Crystal record: Cr4Pd (Fmmm)

Cr4Pd was built from V4Pd (Fmmm; itself a constructed crystal) by replacing V by Cr.

Method
The geometry is from PBEsol (our DFT code, 420 eV cutoff) under symmetry constraints. Values from the hybrid HSE03 (our DFT code), the machine-learned potential PET-OMat-S and r2SCAN (our DFT code) follow a separate relaxation.

Computing times, on virtual CPUs of a shared AMD EPYC server
Method | k-points | One run
PBEsol (our DFT code) | 14×14×14 | 68 s on 1 CPU
r2SCAN (our DFT code) | 14×14×14 | 58 s on 1 CPU
HSE03 (our DFT code) | 11×11×11 | 39 s on 8 CPUs
RPA@r2SCAN (VASP) | n/a | not given
PET-OMat-S | n/a | under 1 s on 1 CPU
One run is the wall time to compute the 5-atom cell from scratch, at fixed geometry with those k-points, plus any analysis of its bands, orbitals and charges, which differs between methods. The RPA's time for a cell covers about twenty starts of its program, on the primitive cell and several k-meshes, which count as one run.

A machine-learned potential finds that this structure, once disturbed, distorts and gains at least 33 meV per atom. The properties listed below are for a state with no moment on Cr. HSE03 tends to make a metal's bands too wide and its moments too large, so a GGA is often nearer to measurement. HSE03 is the screened hybrid HSE with about the range that was first printed for it, which is shorter than HSE06's. The density of states is a broadened average over interpolated bands, and can be 20% or more from the value at the Fermi level itself.

Properties
Property | Method and value
Formation energy (eV/atom) | PBEsol gives 0.139, PET-OMat-S gives 0.129, r2SCAN gives 0.361
Volume per atom (Å³) | PBEsol gives 11.94, HSE03 gives 12.00, PET-OMat-S gives 12.44, r2SCAN gives 12.14
Density of states at E_F (states/eV per atom) | PBEsol gives 1.03, HSE03 gives 0.73, r2SCAN gives 0.95
Highest phonon at Γ (cm⁻¹) | PBEsol gives 314, PET-OMat-S gives 301, r2SCAN gives 306

It has no band gap in PBEsol, and the states at the Fermi level are mainly Cr d. It has none in HSE03 either.

Stability
At 0 K, PBEsol finds it unstable against strain. In PBEsol it is unstable against its elements. The RPA's numerical error is about 5 meV per atom in a crystal with a clear gap and 15 in one without, or at times three times that, so it doesn't resolve smaller differences. Its formation energies count from magnetic elements whose own energies can be 0.1 to 0.2 eV per atom off. In RPA@r2SCAN (VASP), at the PBEsol geometry and so with some strain energy, this crystal's formation energy from the elements is 0.123 eV/atom.

Structure
The crystal is orthorhombic (Fmmm). Its primitive cell in fractional coordinates:
a, b, c = 2.509, 2.509, 10.187 Å; α, β, γ = 94.66°, 85.34°, 70.14°
Cr 0.7986 0.2014 0.4028
Cr 0.2014 0.7986 0.5972
Cr 0.6076 0.3924 0.7847
Cr 0.3924 0.6076 0.2153
Pd 0 0 0